Relaxed point defects in UAl3 (I4/mmm)

Each is one defect in a periodic cell, named by the atoms that it adds and removes. Nearby atoms may have rearranged, and its site needn't be the most stable one. Unless it was free, the lattice is the bulk crystal's, which may come from another functional.

One U vacancy (Al36U11, net moment 3.3 μB), relaxed in r2SCAN:
47
Lattice="6.496 6.496 -4.2452 -4.3006 4.3006 8.4903 0 0 16.9807" pbc="T T T"
U 4.26 4.26 -0.394
Al 6.419 6.419 -0.232
Al 2.06 2.06 0.132
Al -0.143 1.864 1.931
Al 2.436 4.329 1.988
Al 4.428 6.326 1.97
U 2.104 2.104 3.945
U 2.18 6.454 3.997
Al 0.019 4.301 4.11
U -2.15 2.15 4.245
Al 4.308 4.308 4.201
Al 2.252 8.554 6.176
Al 0.17 2.298 6.363
Al 2.274 4.222 6.368
Al 0.383 6.113 6.368
Al 4.198 6.326 6.373
Al -2.058 4.244 6.559
U 0 0 8.49
Al -2.161 2.161 8.49
Al 2.188 2.188 8.535
Al 2.195 6.477 8.626
U 0.042 4.316 8.739
U 4.392 4.392 8.791
Al -2.437 4.158 10.421
Al 0.028 6.737 10.478
Al 2.025 8.728 10.46
Al 2.167 4.06 10.748
Al 0.17 2.068 10.766
Al 4.632 6.639 10.804
U 2.154 6.481 12.487
Al 0 4.319 12.6
Al 4.436 4.436 12.604
U -2.15 2.15 12.736
Al 0.077 0.077 12.968
U 2.236 2.236 13.129
Al 4.253 6.552 14.667
Al -2.003 4.471 14.853
Al 1.812 4.684 14.858
Al -0.078 6.574 14.858
Al 2.025 8.499 14.863
Al -0.056 2.243 15.049
Al -2.139 2.139 16.981
Al 2.177 6.496 17.116
U 0.015 4.342 17.229
Al -0.241 6.468 19.238
Al -2.232 4.471 19.256
Al 2.338 8.933 19.295

One Al vacancy (Al35U12, net moment 0.2 μB), relaxed in r2SCAN:
47
Lattice="6.496 6.496 -4.2452 -4.3006 4.3006 8.4903 0 0 16.9807" pbc="T T T"
U 4.315 4.346 0
U -0.012 0.105 0.439
Al 2.263 4.68 2.112
Al 4.259 6.616 2.105
U 2.06 2.177 3.807
Al 4.314 8.629 4.265
U 2.186 6.42 4.498
Al -0.013 4.327 4.73
Al 0.07 2.029 6.25
Al 2.281 3.946 6.294
Al -2.416 4.221 6.421
Al -0.096 6.608 6.427
Al 4.467 6.598 6.434
Al 2.311 8.552 6.501
U 0.014 4.299 8.285
Al 2.185 10.762 8.409
Al 2.154 2.155 8.512
U 4.284 4.378 8.49
Al 2.17 6.491 8.49
Al -2.101 6.477 8.572
Al 2.063 4.194 10.546
Al 0.11 6.35 10.48
Al 0.001 2.165 10.613
Al -1.881 4.047 10.613
Al 2.053 8.757 10.553
Al 4.716 6.38 10.687
U 2.242 6.475 12.483
Al 0.017 8.572 12.62
Al 0.01 0.011 12.714
Al 0.032 4.347 12.716
U 2.192 10.759 12.684
U -2.134 2.151 12.941
Al -2.056 4.581 14.804
Al 0.034 6.407 14.791
Al 2.042 8.509 14.784
Al 2.046 4.402 14.876
Al 3.982 6.398 14.869
Al 0.136 2.095 14.976
Al -2.162 2.178 16.496
Al 2.143 6.518 16.981
U -0.035 4.266 17.214
Al -2.357 4.523 19.103
Al 0.152 6.619 19.178
Al 2.254 8.627 19.171
U -2.101 2.201 20.993
U -2.098 6.469 21.278
Al 0.089 8.644 21.341
